Relaxed point defects in Rb3GaTe3 (C2/m)

Each is one defect in a periodic cell, named by the atoms that it adds and removes. Nearby atoms may have rearranged, and its site needn't be the most stable one. Unless it was free, the lattice is the bulk crystal's, which may come from another functional.

Sb in place of one Te atom (Ga8Rb24SbTe23, charge +1), loosely relaxed in r2SCAN:
56
Lattice="6.8681 7.3479 -8.3051 6.8681 -7.3479 -8.3051 -12.8271 7.3479 -8.7458" pbc="T T T"
Sb 1.171 6.972 -22.634
Ga -1.381 7.686 -22.345
Ga 1.099 6.755 -19.989
Te -1.337 7.694 -19.591
Te -2.821 2.29 -18.839
Te 7.145 2.287 -18.643
Te 2.074 4.932 -18.526
Rb -4.629 7.065 -18.273
Rb -5.987 2.517 -16.976
Rb -1.179 4.843 -16.886
Rb 3.994 2.416 -16.773
Rb -1.328 10.109 -16.719
Rb -2.303 0.226 -15.65
Rb 7.607 0.243 -15.403
Rb 2.546 6.767 -15.224
Te 0.765 2.302 -15.01
Te -4.308 5.128 -15.048
Te -4.535 9.382 -15.048
Te 5.644 5.02 -14.901
Te 10.469 2.463 -14.683
Te -0.695 7.506 -14.108
Te 4.346 -0.049 -13.962
Ga 1.629 0.079 -13.963
Ga -3.397 7.309 -13.99
Rb -7.122 10.86 -12.867
Rb -1.638 3.998 -12.794
Rb 2.774 -3.545 -12.714
Rb -6.847 3.73 -12.666
Rb -2.188 10.916 -12.701
Te -4.082 1.291 -12.494
Rb 3.123 3.462 -12.482
Rb 7.92 3.846 -12.386
Ga -0.632 7.447 -11.384
Ga 4.257 -0.102 -11.261
Te 1.551 0.069 -11.253
Te -3.337 7.237 -11.279
Te -9.411 5.404 -10.54
Te 5.168 -2.312 -10.253
Te 0.523 5.386 -10.293
Te 5.348 1.955 -10.124
Rb -1.752 -0.289 -9.851
Rb -6.575 7.676 -9.847
Rb 3.324 7.679 -9.575
Rb 6.955 4.643 -8.486
Rb 1.935 -2.445 -8.439
Rb 1.981 2.668 -8.392
Rb -2.808 4.87 -8.443
Rb 5.502 -0.268 -7.075
Te -1.574 1.938 -6.753
Te -6.28 5.345 -6.826
Te 3.731 5.482 -6.442
Ga -0.398 -0.082 -5.584
Te 2.298 0.153 -5.611
Rb 0.737 3.468 -4.316
Te -0.427 -0.059 -2.87
Ga 2.271 0.107 -2.897

Sb in place of one Te atom (Ga8Rb24SbTe23, charge +3), relaxed in r2SCAN:
56
Lattice="6.8681 7.3479 -8.3051 6.8681 -7.3479 -8.3051 -12.8271 7.3479 -8.7458" pbc="T T T"
Sb 1.084 7.081 -22.575
Ga -1.422 7.915 -22.093
Ga 1.15 7.211 -19.789
Te -1.495 7.556 -19.524
Te -2.753 2.156 -18.82
Te 2.153 5.034 -18.842
Te 7.17 2.224 -18.654
Rb -4.745 7.154 -18.336
Rb -5.595 11.867 -17.35
Rb -1.082 4.774 -16.938
Rb -1.016 10.002 -16.872
Rb 3.919 2.495 -16.823
Rb -2.392 0.142 -15.652
Rb 2.522 7.307 -15.745
Rb 7.413 0.205 -15.536
Te -4.355 9.286 -15.188
Te 0.64 2.189 -15.059
Te -4.292 5.104 -15.128
Te 5.458 5.19 -14.949
Te 10.334 2.347 -14.76
Te 11.622 -1.782 -14.59
Te -0.6 7.324 -14.087
Te 4.263 -0.085 -14.019
Ga 1.582 0.031 -13.962
Ga -3.282 7.236 -14.017
Rb -6.869 3.843 -12.817
Rb -2.02 10.812 -12.8
Rb 2.815 -3.552 -12.697
Rb -1.766 3.856 -12.723
Rb -6.825 10.429 -12.705
Rb 2.953 3.582 -12.592
Rb 7.795 3.891 -12.508
Ga -0.616 7.372 -11.377
Ga 4.209 -0.056 -11.326
Te 1.519 0.044 -11.281
Te -3.33 7.271 -11.335
Te -4.477 2.012 -10.829
Te -9.366 5.318 -10.634
Te 5.12 -2.229 -10.216
Te 5.249 2.042 -10.205
Te 0.428 5.289 -10.217
Rb -1.695 -0.186 -9.884
Rb -6.516 7.422 -9.789
Rb 3.306 7.538 -9.694
Rb -3.006 4.697 -8.583
Rb 1.836 -2.445 -8.466
Rb 1.862 2.485 -8.49
Rb 6.783 -4.817 -8.323
Rb 5.485 -0.172 -7.108
Te -1.458 2.06 -6.671
Te -6.372 5.282 -6.736
Te 2.287 0.094 -5.63
Ga -0.418 -0.031 -5.542
Rb 0.695 3.38 -4.125
Ga 2.292 0.03 -2.944
Te -0.394 -0.103 -2.836

Sb in place of one Te atom (Ga8Rb24SbTe23, charge +2, atomic moments summing to 0.5 μB), relaxed in r2SCAN:
56
Lattice="6.8681 7.3479 -8.3051 6.8681 -7.3479 -8.3051 -12.8271 7.3479 -8.7458" pbc="T T T"
Sb 1.1 6.911 -22.7
Ga -1.522 7.621 -22.278
Ga 1.057 6.851 -20.03
Te -1.364 7.755 -19.587
Te -2.801 2.292 -18.83
Te 7.164 2.301 -18.625
Te 2.104 5.09 -18.564
Rb -4.651 7.025 -18.328
Rb -5.936 2.525 -17.005
Rb -1.16 4.837 -16.866
Rb 3.991 2.458 -16.771
Rb -1.332 10.115 -16.693
Rb -2.29 0.202 -15.705
Rb 7.583 0.236 -15.436
Rb 2.572 6.791 -15.137
Te -4.538 9.32 -15.058
Te 0.767 2.291 -15.03
Te -4.326 5.15 -14.969
Te 5.662 5.023 -14.905
Te 10.534 2.417 -14.689
Te -0.688 7.502 -14.08
Te 4.346 -0.049 -13.965
Ga 1.633 0.072 -13.973
Ga -3.357 7.319 -13.896
Te -4.192 1.374 -12.775
Rb -1.569 3.99 -12.771
Rb -7.096 10.79 -12.841
Rb 2.79 -3.55 -12.717
Rb -2.132 10.927 -12.707
Rb -6.944 3.837 -12.624
Rb 3.139 3.447 -12.495
Rb 7.922 3.854 -12.398
Ga 4.254 -0.122 -11.27
Te 1.555 0.058 -11.266
Ga -0.602 7.456 -11.348
Te -3.316 7.265 -11.226
Te -9.462 5.405 -10.497
Te 0.535 5.387 -10.269
Te 5.161 -2.337 -10.249
Te 5.341 1.937 -10.134
Rb -1.687 -0.253 -9.787
Rb -6.567 7.625 -9.828
Rb 3.332 7.677 -9.598
Rb 6.939 4.606 -8.547
Rb 1.946 -2.445 -8.448
Rb 1.951 2.616 -8.414
Rb -2.812 4.865 -8.419
Rb 5.471 -0.276 -7.113
Te -6.282 5.33 -6.808
Te -1.549 1.942 -6.741
Te 3.731 5.437 -6.428
Ga -0.382 -0.081 -5.577
Te 2.313 0.137 -5.602
Rb 0.731 3.451 -4.31
Te -0.421 -0.05 -2.865
Ga 2.27 0.116 -2.89
